Relaxed point defects in Ge2Li4CdTe2Se5 (Cc)

Each is one defect in a periodic cell, named by the atoms that it adds and removes. Nearby atoms may have rearranged, and its site needn't be the most stable one. Unless it was free, the lattice is the bulk crystal's, which may come from another functional.

Ge in place of one Se atom (Cd4Ge9Li16Se19Te8, charge -1, atomic moments summing to 0.6 μB), relaxed in r2SCAN+rVV10:
56
Lattice="-9.2981 3.5997 0.0083 0.753 0 -10.7926 -9.2981 -10.7991 0.0083" pbc="T T T"
Se -5.326 -4.62 -10.563
Se -14.575 -8.308 -10.503
Ge -4.527 -2.468 -10.173
Ge -13.927 -6.091 -10.091
Te -10.653 -9.46 -9.943
Te -10.533 -2.26 -9.869
Cd -0.743 -1.342 -9.355
Cd -10.073 -5.001 -9.32
Te -6.684 -8.371 -9.063
Te -6.518 -1.133 -9.055
Li -6.201 -5.609 -8.432
Se -2.984 -2.308 -8.356
Se -12.348 -5.918 -8.313
Li -5.965 1.571 -8.315
Li -11.576 -8.205 -7.599
Li -11.525 -1.007 -7.552
Se -8.323 -4.845 -7.359
Se -8.162 2.425 -7.418
Se -13.585 -2.296 -6.946
Li -16.937 -6.014 -6.666
Li -7.418 -2.609 -6.739
Se -4.177 1.256 -6.626
Li -13.184 -4.658 -6.249
Li -3.811 -1.213 -6.221
Se -9.595 -8.147 -6.067
Se -9.34 -1.013 -6.143
Ge -8.845 1.208 -5.528
Ge -9.176 -5.833 -5.307
Se -14.958 -6.144 -5.133
Se -5.525 -2.637 -5.134
Ge -4.81 -4.901 -4.891
Ge -14.233 -8.327 -4.781
Te -1.668 -1.434 -4.45
Te -11.51 -4.31 -4.094
Cd -10.448 -9.481 -3.995
Te -6.957 -6.065 -3.797
Cd -10.247 -1.648 -3.752
Te -6.94 1.147 -3.703
Se -12.681 -8.47 -2.977
Ge -12.706 -2.064 -3.01
Li -6.158 -1.567 -2.99
Li -15.623 -5.059 -2.949
Li -2.549 -3.013 -2.175
Se -8.55 -9.528 -2.055
Li -11.997 -6.176 -2.112
Se -8.364 -2.278 -1.996
Li -7.872 -4.722 -1.535
Li -7.889 2.542 -1.384
Se -4.368 -1.425 -1.259
Se -13.904 -4.896 -1.124
Li -4.236 1.131 -0.922
Se -9.842 -6.173 -0.715
Se -9.794 1.001 -0.676
Li -13.567 -2.495 -0.566
Ge -9.289 -8.399 -0.132
Ge -9.172 -1.199 -0.068

Ge in place of one Te atom (Cd4Ge9Li16Se20Te7, charge -2), relaxed in r2SCAN+rVV10:
56
Lattice="-9.2981 3.5997 0.0083 0.753 0 -10.7926 -9.2981 -10.7991 0.0083" pbc="T T T"
Ge -8.245 -8.361 -10.693
Se -14.534 -8.214 -10.564
Se -5.3 -4.727 -10.423
Ge -4.586 -2.487 -10.183
Ge -14.074 -5.894 -10.11
Te -10.584 -9.392 -9.954
Te -10.629 -2.283 -9.889
Cd -10.09 -5.043 -9.384
Cd -0.792 -1.229 -9.334
Te -6.607 -1.12 -9.087
Ge -6.507 -8.244 -8.996
Se -12.337 -5.873 -8.367
Se -3.025 -2.283 -8.366
Li -5.957 1.636 -8.42
Li -6.008 -5.782 -8.29
Li -11.576 -8.156 -7.659
Li -11.569 -0.963 -7.593
Se -8.2 -4.867 -7.418
Se -8.173 2.356 -7.424
Li -16.756 -6.041 -6.911
Li -7.533 -2.539 -6.776
Se -4.199 1.277 -6.661
Se -13.463 -2.308 -6.589
Li -13.162 -4.819 -6.277
Li -3.856 -1.193 -6.254
Se -9.478 -8.242 -6.1
Se -9.486 -1.056 -6.068
Ge -8.917 -6.026 -5.504
Ge -8.901 1.182 -5.515
Se -14.952 -6.173 -5.12
Se -5.654 -2.553 -5.11
Ge -14.248 -8.365 -4.778
Ge -4.955 -4.761 -4.743
Te -11.02 -4.987 -4.456
Te -1.69 -1.311 -4.522
Cd -10.35 -9.406 -3.881
Cd -10.455 -2.29 -3.904
Te -6.994 -6.061 -3.679
Te -6.997 1.15 -3.692
Se -12.707 -8.602 -2.981
Li -15.588 -5.193 -2.898
Li -6.331 -1.522 -2.93
Se -12.708 -1.306 -2.916
Li -2.61 -2.622 -2.204
Li -11.933 -6.345 -2.112
Se -8.519 -9.487 -1.995
Se -8.548 -2.312 -1.995
Li -7.943 -4.693 -1.285
Li -7.9 2.579 -1.335
Se -13.773 -4.942 -1.248
Se -4.523 -1.298 -1.242
Li -13.592 -2.501 -0.825
Li -4.228 1.184 -0.807
Se -9.839 -6.218 -0.705
Se -9.855 1.052 -0.66
Ge -9.299 -1.165 -0.067

Ge in place of one Li atom (Cd4Ge9Li15Se20Te8, charge +3), loosely relaxed in r2SCAN+rVV10:
56
Lattice="-9.2981 3.5997 0.0083 0.753 0 -10.7926 -9.2981 -10.7991 0.0083" pbc="T T T"
Se -14.657 -8.268 -10.469
Se -5.202 -4.582 -10.504
Ge -14.02 -6.09 -10.117
Ge -4.535 -2.37 -10.136
Te -10.519 -9.557 -10.028
Te -10.62 -2.265 -9.908
Cd -10.003 -4.91 -9.335
Cd -0.721 -1.463 -9.229
Te -6.571 -8.185 -9.095
Te -6.605 -1.148 -9.076
Se -12.358 -5.82 -8.463
Li -5.824 -5.48 -8.309
Se -3.067 -2.153 -8.265
Li -5.982 1.479 -8.265
Li -11.59 -8.143 -7.748
Li -11.555 -0.871 -7.627
Se -8.129 -4.973 -7.446
Se -8.128 2.368 -7.356
Li -16.855 -6.075 -6.829
Li -7.541 -2.595 -6.814
Se -13.364 -2.388 -6.65
Se -4.191 1.437 -6.507
Se -9.51 -8.296 -6.175
Li -13.088 -4.821 -6.226
Se -9.431 -1.01 -6.173
Li -4 -1.139 -6.131
Ge -8.97 -6.103 -5.584
Ge -8.899 1.179 -5.489
Se -5.742 -2.744 -5.047
Se -15.04 -6.1 -4.941
Ge -4.746 -4.819 -4.806
Ge -14.304 -8.449 -4.546
Te -10.927 -4.912 -4.512
Te -1.724 -1.441 -4.445
Cd -10.651 -9.525 -4.168
Cd -10.269 -2.189 -3.988
Te -6.979 -6.082 -3.671
Te -7.026 1.049 -3.611
Se -12.597 -1.439 -2.971
Ge -15.772 -4.979 -2.949
Se -12.691 -8.499 -2.839
Li -6.212 -1.651 -2.845
Li -11.894 -6.213 -2.277
Se -8.532 -9.488 -2.104
Li -2.651 -2.733 -2.105
Se -8.49 -2.288 -2.021
Li -7.957 2.471 -1.357
Se -13.999 -4.88 -1.334
Li -7.919 -4.571 -1.195
Se -4.447 -1.247 -1.19
Li -13.514 -2.315 -0.827
Li -4.278 1.199 -0.769
Se -9.862 -6.116 -0.741
Se -9.874 1.019 -0.64
Ge -9.262 -8.27 -0.057
Ge -9.259 -1.183 -0.092

Ge in place of one Li atom (Cd4Ge9Li15Se20Te8, charge +1), relaxed in r2SCAN+rVV10:
56
Lattice="-9.2981 3.5997 0.0083 0.753 0 -10.7926 -9.2981 -10.7991 0.0083" pbc="T T T"
Ge -8.624 -0.991 -10.77
Se -5.492 -4.571 -10.707
Se -14.543 -8.207 -10.502
Ge -4.696 -2.343 -10.25
Ge -13.825 -6.025 -10.091
Te -10.645 -9.362 -9.878
Te -10.679 -2.244 -9.911
Cd -10.057 -4.891 -9.186
Cd -0.917 -1.262 -9.223
Te -6.65 -1.074 -9.054
Te -6.572 -8.346 -9.038
Li -5.906 -5.671 -8.404
Se -3.191 -2.336 -8.4
Se -12.319 -5.837 -8.252
Li -5.955 1.625 -8.326
Li -11.51 -0.935 -7.601
Li -11.596 -8.133 -7.542
Se -8.095 -4.933 -7.402
Se -8.207 2.339 -7.426
Li -7.519 -2.583 -6.765
Li -16.802 -6.152 -6.693
Se -13.377 -2.329 -6.683
Se -4.162 1.225 -6.65
Li -3.966 -1.254 -6.221
Se -9.485 -8.284 -6.115
Li -13.04 -4.758 -6.055
Se -9.422 -1.032 -6.135
Ge -8.796 -6.126 -5.492
Ge -8.888 1.183 -5.497
Se -14.891 -6.184 -5.074
Se -5.723 -2.671 -5.054
Ge -14.227 -8.405 -4.787
Ge -4.878 -4.828 -4.806
Te -1.723 -1.395 -4.53
Te -10.762 -4.944 -4.336
Cd -10.447 -9.501 -3.965
Cd -10.363 -2.176 -3.973
Te -6.735 -6.476 -3.897
Te -6.991 1.154 -3.679
Se -12.688 -8.555 -2.972
Li -6.281 -1.47 -2.965
Se -12.659 -1.379 -2.974
Li -15.489 -5.555 -2.759
Li -2.652 -2.668 -2.192
Li -11.916 -6.303 -2.139
Se -8.561 -9.485 -2.022
Se -8.556 -1.999 -1.959
Ge -8.059 -4.638 -1.816
Se -4.532 -1.235 -1.259
Li -7.942 2.562 -1.32
Se -13.754 -4.879 -1.145
Li -13.619 -2.379 -0.873
Li -4.225 1.234 -0.845
Se -9.844 -6.171 -0.565
Se -9.957 1.193 -0.588
Ge -9.225 -8.431 -0.037

Ge in place of one Cd atom (Cd3Ge9Li16Se20Te8, charge +2), loosely relaxed in r2SCAN+rVV10:
56
Lattice="-9.2981 3.5997 0.0083 0.753 0 -10.7926 -9.2981 -10.7991 0.0083" pbc="T T T"
Ge -8.536 -8.409 -10.717
Se -5.232 -4.636 -10.576
Se -14.556 -8.183 -10.505
Ge -13.876 -5.989 -10.249
Ge -4.533 -2.439 -10.198
Te -10.56 -2.436 -9.856
Te -10.638 -9.503 -9.823
Ge -10.058 -4.906 -9.249
Cd -0.739 -1.418 -9.244
Te -6.545 -1.135 -9.083
Te -6.538 -8.3 -9.008
Se -12.122 -5.807 -8.437
Li -5.975 -5.567 -8.425
Se -3.03 -2.333 -8.353
Li -5.924 1.589 -8.316
Li -11.547 -8.192 -7.535
Se -8.341 -4.915 -7.527
Li -11.617 -0.983 -7.479
Se -8.136 2.311 -7.395
Li -7.572 -2.514 -6.82
Li -16.803 -6.166 -6.711
Se -13.559 -2.338 -6.659
Se -4.15 1.273 -6.618
Li -13.058 -4.753 -6.188
Li -3.852 -1.208 -6.224
Se -9.48 -8.291 -6.075
Se -9.467 -1.026 -6.112
Ge -8.999 -6.091 -5.46
Ge -8.88 1.18 -5.474
Se -14.866 -6.15 -5.169
Se -5.699 -2.582 -5.17
Ge -14.24 -8.361 -4.762
Ge -4.973 -4.758 -4.797
Te -1.688 -1.374 -4.481
Te -10.991 -4.928 -4.407
Cd -10.489 -9.488 -3.913
Cd -10.412 -2.185 -3.949
Te -7.014 -6.072 -3.74
Te -6.988 1.188 -3.659
Li -15.627 -5.169 -3.002
Li -6.286 -1.522 -2.967
Se -12.721 -1.359 -2.995
Se -12.714 -8.518 -2.938
Li -2.669 -2.685 -2.212
Li -11.958 -6.273 -2.144
Se -8.599 -9.318 -1.966
Se -8.518 -2.33 -2.05
Li -7.901 -4.656 -1.386
Se -13.826 -4.842 -1.284
Li -8.015 2.612 -1.341
Se -4.5 -1.264 -1.239
Li -13.526 -2.407 -0.864
Li -4.235 1.201 -0.839
Se -9.928 0.918 -0.625
Se -9.943 -6.055 -0.388
Ge -9.155 -1.234 -0.096

Li in place of one Cd atom (Cd7Ge16Li33Se40Te16, charge -1), loosely relaxed in r2SCAN+rVV10:
112
Lattice="0.753 7.1994 -10.7926 0.753 -7.1994 -10.7926 -18.5961 0 0.0167" pbc="T T T"
Te -5.85 -1.114 -19.888
Se -11.522 1.462 -19.194
Li -5.256 1.594 -19.101
Li -10.825 -0.823 -18.39
Se -16.713 -1.275 -18.201
Li -6.799 -2.517 -17.56
Li -16.069 1.078 -17.555
Se -12.682 -2.277 -17.412
Se -3.424 1.289 -17.422
Li -3.109 -1.181 -17.021
Li -12.382 2.398 -17.032
Se -8.737 -1.017 -16.87
Se 0.581 2.584 -16.883
Ge -17.436 -2.404 -16.263
Ge -8.14 1.199 -16.293
Se -4.902 -2.559 -15.914
Se -14.199 1.051 -15.893
Ge -4.213 2.44 -15.56
Ge -13.482 -1.145 -15.545
Te -0.943 -1.332 -15.285
Te -10.245 2.249 -15.259
Cd -9.66 -2.228 -14.704
Cd -0.384 1.378 -14.728
Te -15.516 -2.458 -14.469
Te -6.228 1.133 -14.464
Se -2.664 -4.922 -13.752
Se -2.658 2.282 -13.752
Li -14.88 -5.153 -13.733
Li -5.566 -1.544 -13.723
Se -11.952 -1.324 -13.732
Li -14.86 2.066 -13.713
Li -1.894 -2.646 -12.977
Li -11.183 0.957 -12.957
Li -1.892 4.555 -12.975
Se -7.783 -2.277 -12.793
Se -17.09 1.308 -12.8
Se -7.794 4.873 -12.809
Li -16.451 -1.045 -12.151
Li -7.212 -4.644 -12.117
Li -7.161 2.533 -12.144
Li -16.439 6.164 -12.136
Se -13.118 -4.847 -12.04
Se -3.772 -1.266 -12.018
Se -13.077 2.346 -12.006
Se -3.78 5.931 -12.023
Li -3.487 -5.994 -11.613
Li -3.479 1.204 -11.621
Li -12.752 4.824 -11.597
Se 0.204 -2.556 -11.499
Li -12.694 -2.399 -11.543
Se -9.097 1.026 -11.478
Se 0.211 4.643 -11.495
Se -9.111 -6.152 -11.43
Ge -17.813 -4.762 -10.857
Ge -17.812 2.436 -10.863
Ge -8.529 6.065 -10.91
Ge -8.578 -1.198 -10.844
Se -5.276 -4.621 -10.505
Se -14.562 -1.022 -10.517
Se -5.266 2.575 -10.505
Se -14.552 6.203 -10.504
Ge -4.579 -2.42 -10.162
Ge -13.859 1.174 -10.154
Ge -4.581 4.781 -10.163
Ge -13.829 -5.996 -10.144
Te -1.322 -5.839 -9.883
Te -1.316 1.356 -9.884
Te -10.605 4.968 -9.866
Te -10.535 -2.425 -9.838
Li -10.005 -5.097 -9.31
Cd -0.76 -1.354 -9.339
Cd -10.054 2.259 -9.34
Cd -0.76 5.856 -9.34
Te -15.889 -4.715 -9.074
Te -6.598 -1.115 -9.082
Te -15.886 2.486 -9.069
Se -3.03 -2.257 -8.351
Se -3.03 4.94 -8.355
Li -15.233 -2.03 -8.328
Se -12.324 1.33 -8.341
Li -5.954 1.559 -8.328
Li -15.223 5.192 -8.329
Li -11.535 -0.987 -7.66
Li -2.279 -4.537 -7.574
Li -2.272 2.665 -7.577
Se -8.256 -4.887 -7.439
Se -17.469 -1.275 -7.405
Se -8.177 2.322 -7.402
Li -7.553 -2.574 -6.784
Li -16.834 1.074 -6.759
Se -13.448 -2.309 -6.616
Se -4.159 1.287 -6.62
Li -3.866 -1.189 -6.223
Li -13.137 2.44 -6.219
Se -9.474 -1.019 -6.091
Se -0.175 2.585 -6.09
Ge -18.19 -2.406 -5.468
Ge -8.908 1.186 -5.472
Se -5.662 -2.56 -5.122
Se -14.946 1.054 -5.127
Ge -14.229 -1.142 -4.766
Ge -4.965 2.438 -4.766
Te -1.697 -1.335 -4.491
Te -10.999 2.267 -4.471
Cd -10.423 -2.242 -3.937
Cd -1.141 1.375 -3.934
Te -16.267 -2.439 -3.672
Te -6.988 1.147 -3.665
Se -12.694 -1.299 -2.954
Li -6.332 -1.551 -2.935
Li -11.921 0.982 -2.123
Se -17.855 1.304 -2.004
